Relaxed structures: Fm-3m LiF(100) on Pm-3m ScF3(100)

4 cells of LiF(100) on 2 of ScF3(100), with [01-1] along [011]; the film is strained by +1.6% and +1.6% in the plane and −0.8% along its normal. The learned potential PET-MAD placed the film on the substrate, for up to three pairs of terminations. DFT then relaxed up to 6 Å on each side of the interface, with the rest of the substrate held and the rest of the film rigid, and the same atoms of each slab alone.

The interface (66 F, 36 Li and 10 Sc atoms), relaxed in r2SCAN+rVV10:
112
Lattice="4.0316 4.0316 0 -4.0316 4.0316 0 0 0 51.2" pbc="T T F"
F 0.011 0.033 6.652
Sc 4.031 4.031 8.482
F 0.006 2.064 8.584
F -1.969 4.018 8.584
F 1.966 4.043 8.565
F -0.019 5.997 8.558
Sc -0.001 4.03 8.782
F 0.004 4.041 10.705
F 4.026 4.034 10.677
Sc 0 0 12.698
F 0 2.016 12.698
F -2.016 4.032 12.698
Sc 0 4.032 12.698
F 2.016 4.032 12.698
F 0 6.047 12.698
F 0 0 14.713
F 0 4.032 14.713
Sc 0 0 16.729
F 0 2.016 16.729
F -2.016 4.032 16.729
Sc 0 4.032 16.729
F 2.016 4.032 16.729
F 0 6.047 16.729
F 0 0 18.745
F 0 4.032 18.745
Sc 0 0 20.761
F 0 2.016 20.761
F -2.016 4.032 20.761
Sc 0 4.032 20.761
F 2.016 4.032 20.761
F 0 6.047 20.761
F 3.917 3.949 22.766
F 0.038 4.056 22.776
F -0.036 1.963 24.728
Sc 4.013 4.018 24.696
F -2.075 4.093 24.66
Sc -0.026 4.017 24.883
F 0.055 6.079 24.938
F 2.039 3.991 24.969
F -0.311 3.834 26.699
Li -0.528 3.676 28.623
F -0.538 1.618 28.678
F -2.592 3.67 28.662
F 1.521 3.666 28.749
F -0.542 5.725 28.739
Li 1.483 1.662 28.795
Li 1.469 5.675 28.785
Li 3.482 3.662 28.853
F 1.468 1.642 30.711
Li -0.544 1.663 30.69
Li -2.546 3.664 30.69
F -0.549 3.662 30.681
Li 1.459 3.666 30.7
F 3.497 3.672 30.737
Li -0.543 5.667 30.698
F 1.477 5.688 30.707
Li 1.469 1.645 32.677
F -0.546 1.653 32.676
F -2.556 3.663 32.677
Li -0.548 3.662 32.673
F 1.466 3.664 32.673
Li 3.488 3.665 32.676
F -0.545 5.675 32.674
Li 1.471 5.681 32.676
Li -0.546 1.647 34.645
F 1.47 1.647 34.645
Li -2.561 3.663 34.645
F -0.546 3.663 34.645
Li 1.47 3.663 34.645
F 3.486 3.663 34.645
Li -0.546 5.679 34.645
F 1.47 5.679 34.645
F -0.546 1.647 36.611
Li 1.47 1.647 36.611
F -2.561 3.663 36.611
Li -0.546 3.663 36.611
F 1.47 3.663 36.611
Li 3.486 3.663 36.611
F -0.546 5.679 36.611
Li 1.47 5.679 36.611
Li -0.546 1.647 38.578
F 1.47 1.647 38.578
Li -2.561 3.663 38.578
F -0.546 3.663 38.578
Li 1.47 3.663 38.578
F 3.486 3.663 38.578
Li -0.546 5.679 38.578
F 1.47 5.679 38.578
F -0.546 1.647 40.545
Li 1.47 1.647 40.545
F -2.561 3.663 40.545
Li -0.546 3.663 40.545
F 1.47 3.663 40.545
Li 3.486 3.663 40.545
F -0.546 5.679 40.545
Li 1.47 5.679 40.545
Li -0.539 1.649 42.526
F 1.471 1.647 42.514
Li -2.555 3.665 42.526
F -0.545 3.663 42.514
Li 1.476 3.665 42.526
F 3.487 3.663 42.514
Li -0.539 5.681 42.526
F 1.471 5.678 42.514
Li 1.473 1.646 44.443
Li -0.543 3.661 44.443
Li 3.489 3.661 44.443
Li 1.473 5.677 44.443
F -0.543 1.648 44.523
F -2.559 3.663 44.523
F 1.473 3.663 44.523
F -0.543 5.679 44.523

The strained slab of Fm-3m LiF(100) alone (36 F and 36 Li atoms), relaxed in r2SCAN+rVV10:
72
Lattice="4.0316 4.0316 0 -4.0316 4.0316 0 0 0 30.24" pbc="T T F"
F -0.571 1.632 7.224
F -2.586 3.649 7.223
F 1.447 3.646 7.223
F -0.567 5.663 7.223
Li 1.45 1.634 7.283
Li -0.571 3.645 7.283
Li 3.467 3.648 7.283
Li 1.446 5.66 7.281
Li -0.57 1.631 9.204
F 1.447 1.631 9.217
Li -2.586 3.647 9.205
F -0.569 3.647 9.217
Li 1.446 3.648 9.204
F 3.462 3.647 9.217
Li -0.569 5.662 9.205
F 1.446 5.663 9.217
F -0.57 1.631 11.185
Li 1.444 1.63 11.186
F -2.586 3.647 11.185
Li -0.571 3.646 11.186
F 1.446 3.647 11.185
Li 3.459 3.645 11.185
F -0.57 5.663 11.185
Li 1.445 5.662 11.185
Li -0.571 1.631 13.156
F 1.445 1.631 13.156
Li -2.587 3.647 13.156
F -0.571 3.647 13.156
Li 1.445 3.647 13.156
F 3.46 3.647 13.156
Li -0.571 5.662 13.156
F 1.445 5.662 13.156
F -0.571 1.631 15.123
Li 1.445 1.631 15.123
F -2.587 3.647 15.123
Li -0.571 3.647 15.123
F 1.445 3.647 15.123
Li 3.46 3.647 15.123
F -0.571 5.662 15.123
Li 1.445 5.662 15.123
Li -0.571 1.631 17.09
F 1.445 1.631 17.09
Li -2.587 3.647 17.09
F -0.571 3.647 17.09
Li 1.445 3.647 17.09
F 3.46 3.647 17.09
Li -0.571 5.662 17.09
F 1.445 5.662 17.09
F -0.571 1.631 19.056
Li 1.445 1.631 19.056
F -2.587 3.647 19.056
Li -0.571 3.647 19.056
F 1.445 3.647 19.056
Li 3.46 3.647 19.056
F -0.571 5.662 19.056
Li 1.445 5.662 19.056
Li -0.565 1.633 21.038
F 1.446 1.63 21.026
Li -2.581 3.648 21.038
F -0.57 3.646 21.026
Li 1.451 3.648 21.038
F 3.461 3.646 21.026
Li -0.565 5.664 21.038
F 1.446 5.662 21.026
F -0.569 1.631 23.034
Li 1.447 1.629 22.954
F -2.584 3.647 23.034
Li -0.568 3.645 22.954
F 1.447 3.647 23.034
Li 3.463 3.645 22.954
F -0.569 5.663 23.034
Li 1.447 5.661 22.954
